Relaxed surfaces of SiC (Pm-3n)

Miller indices refer to the conventional cell with roughly a = 5.3 Å. A slab's termination, or an adsorbate's site, needn't be the most stable one. Unless it was free, the lattice is the bulk crystal's, which may come from another functional.

A (110) slab (18 C and 18 Si atoms), relaxed in r2SCAN:
36
Lattice="5.3221 0 0 0 7.5266 0 0 0 23.1283" pbc="T T F"
C 0 0.85 6.935
C 2.661 2.913 6.935
Si 2.661 4.6 7.232
Si 0 6.69 7.232
Si 1.331 1.882 7.719
Si 3.992 1.882 7.719
C 1.331 5.645 7.913
C 3.992 5.645 7.913
C 2.661 0.962 8.714
C 0 2.801 8.714
Si 0 4.643 8.8
Si 2.661 6.647 8.8
Si 2.661 0.974 10.607
Si 0 2.789 10.607
C 0 4.676 10.654
C 2.661 6.614 10.654
C 1.331 1.882 11.564
C 3.992 1.882 11.564
Si 1.331 5.645 11.564
Si 3.992 5.645 11.564
Si 0 0.974 12.521
Si 2.661 2.789 12.521
C 2.661 4.676 12.474
C 0 6.614 12.474
Si 2.661 4.643 14.328
Si 0 6.647 14.328
C 0 0.962 14.414
C 2.661 2.801 14.414
C 1.331 5.645 15.215
C 3.992 5.645 15.215
Si 1.331 1.882 15.41
Si 3.992 1.882 15.41
Si 0 4.6 15.896
Si 2.661 6.69 15.896
C 2.661 0.85 16.193
C 0 2.913 16.193

A (111) slab (24 C and 24 Si atoms), relaxed in r2SCAN:
48
Lattice="7.5266 0 0 3.7633 6.5183 0 0 0 24.4746" pbc="T T F"
C 2.731 0.624 6.923
C 5.62 2.053 6.923
C 2.938 3.841 6.923
Si 4.508 0.714 7.117
Si 2.127 2.257 7.117
Si 4.654 3.547 7.117
Si 6.63 2.649 8.368
C 8.494 2.771 8.427
C 5.679 4.295 8.427
Si 9.444 4.418 8.368
Si 6.505 5.97 8.368
C 8.407 5.97 8.427
C 6.605 1.617 9.936
C 10.35 4.912 9.936
C 5.624 6.508 9.936
Si 5.638 0.008 9.952
Si 0.951 1.632 9.952
Si 4.701 4.879 9.952
Si 2.824 0.533 11.464
C 4.703 0.558 11.479
C 1.895 2.166 11.479
Si 5.653 2.179 11.464
Si 2.813 3.806 11.464
C 4.692 3.794 11.479
C 6.598 2.724 12.996
Si 8.477 2.712 13.011
Si 5.637 4.339 13.011
C 9.395 4.352 12.996
C 6.587 5.961 12.996
Si 8.466 5.985 13.011
C 5.666 0.011 14.539
C 0.94 1.606 14.539
Si 6.589 1.639 14.523
C 4.685 4.901 14.539
Si 10.339 4.886 14.523
Si 5.652 6.511 14.523
C 2.883 0.548 16.047
C 5.611 2.223 16.047
C 2.796 3.747 16.047
Si 4.785 0.548 16.106
Si 1.846 2.1 16.106
Si 4.659 3.87 16.106
Si 6.636 2.971 17.357
Si 9.163 4.261 17.357
Si 6.782 5.804 17.357
C 8.351 2.678 17.552
C 5.67 4.465 17.552
C 8.559 5.894 17.552

A (211) slab (30 C and 30 Si atoms), relaxed in r2SCAN:
60
Lattice="7.5266 0 0 0 9.2182 0 0 0 23.4974" pbc="T T F"
C 4.796 3.918 6.95
C 2.73 8.527 6.95
Si 3.017 3.977 7.192
Si 4.509 8.586 7.192
C 5.612 0.684 7.425
C 1.914 5.293 7.425
Si 2.077 0.739 7.678
Si 5.45 5.348 7.678
Si 4.838 2.291 7.873
Si 2.689 6.9 7.873
C 2.898 2.329 7.996
C 4.629 6.939 7.996
Si 6.584 0.734 8.987
Si 0.943 5.343 8.987
C 0.953 0.799 9.092
C 6.573 5.408 9.092
Si 1.885 2.342 9.626
C 5.702 2.299 9.556
C 1.825 6.908 9.556
Si 5.642 6.951 9.626
Si 6.597 3.832 10.139
C 0.936 3.851 10.133
Si 0.93 8.441 10.139
C 6.591 8.46 10.133
C 2.833 2.312 11.225
Si 4.714 2.294 11.177
Si 2.812 6.903 11.177
C 4.694 6.921 11.225
Si 1.887 3.841 11.749
C 5.632 3.841 11.749
C 1.894 8.45 11.749
Si 5.639 8.45 11.749
Si 2.812 0.778 12.32
C 4.694 0.76 12.272
C 2.833 5.37 12.272
Si 4.714 5.388 12.32
C 0.936 3.831 13.365
Si 6.597 3.85 13.358
C 6.591 8.44 13.365
Si 0.93 8.459 13.358
Si 5.642 0.731 13.872
C 1.825 0.773 13.941
Si 1.885 5.34 13.872
C 5.702 5.383 13.941
C 6.573 2.274 14.405
C 0.953 6.883 14.405
Si 0.943 2.339 14.51
Si 6.584 6.948 14.51
C 4.629 0.743 15.502
C 2.898 5.352 15.502
Si 2.689 0.782 15.625
Si 4.838 5.391 15.625
Si 5.45 2.333 15.82
Si 2.077 6.943 15.82
C 1.914 2.388 16.072
C 5.612 6.998 16.072
Si 3.017 3.705 16.306
Si 4.509 8.314 16.306
C 4.796 3.764 16.547
C 2.73 8.373 16.547

A (221) slab (36 C and 36 Si atoms), relaxed in r2SCAN:
72
Lattice="7.5266 0 0 3.7633 11.29 0 0 0 24.3643" pbc="T T F"
C 10.459 9.746 6.907
Si 4.642 9.511 7.176
C 5.604 8.019 7.399
Si 9.65 8.279 7.529
C 4.614 0.941 7.804
C 2.721 6.652 7.794
Si 4.498 6.777 7.953
Si 2.929 0.791 8.083
Si 9.395 10.727 8.097
C 5.672 10.58 8.252
Si 6.625 8.959 8.625
C 8.478 9.123 8.634
C 6.688 3.423 8.695
Si 5.651 1.914 8.998
Si 8.375 3.308 8.99
C 1.892 1.819 9.18
C 6.572 0.314 9.482
Si 2.736 5.943 9.512
Si 0.895 0.253 9.554
C 4.639 5.917 9.554
Si 5.698 4.393 9.916
C 1.887 4.361 10.043
C 4.737 2.844 10.387
C 6.593 8.436 10.423
Si 8.466 8.473 10.422
Si 2.888 2.828 10.455
Si 5.619 6.887 10.86
C 9.38 6.897 10.862
C 6.59 5.347 11.278
Si 8.459 5.35 11.337
C 4.677 10.962 11.321
Si 10.318 10.975 11.271
Si 5.641 9.402 11.736
C 9.399 9.408 11.747
C 2.862 2.186 12.201
Si 4.744 2.202 12.167
Si 2.783 7.833 12.197
C 4.665 7.849 12.163
Si 1.886 0.633 12.628
C 5.654 0.628 12.617
Si 6.594 4.686 13.028
C 6.613 10.363 13.044
C 8.463 4.689 13.086
Si 8.499 10.35 13.093
Si 1.907 3.148 13.504
C 5.674 3.138 13.502
C 0.934 1.599 13.941
Si 6.587 1.563 13.942
Si 4.638 7.208 13.909
C 2.789 7.192 13.977
C 5.639 5.675 14.321
Si 9.355 5.643 14.448
C 2.888 4.119 14.811
Si 6.631 9.782 14.81
Si 4.791 4.092 14.853
C 8.481 9.721 14.882
C 5.635 8.217 15.184
Si 6.678 6.728 15.374
Si 9.403 8.122 15.367
C 6.575 0.912 15.731
Si 0.902 1.076 15.739
C 8.366 6.613 15.67
C 5.617 10.746 16.112
Si 4.598 9.244 16.281
Si 9.421 10.599 16.267
Si 3.029 3.259 16.412
C 4.805 3.383 16.57
C 10.44 9.094 16.56
Si 5.403 1.756 16.835
C 1.923 2.017 16.966
Si 2.884 0.524 17.188
C 4.594 0.289 17.457
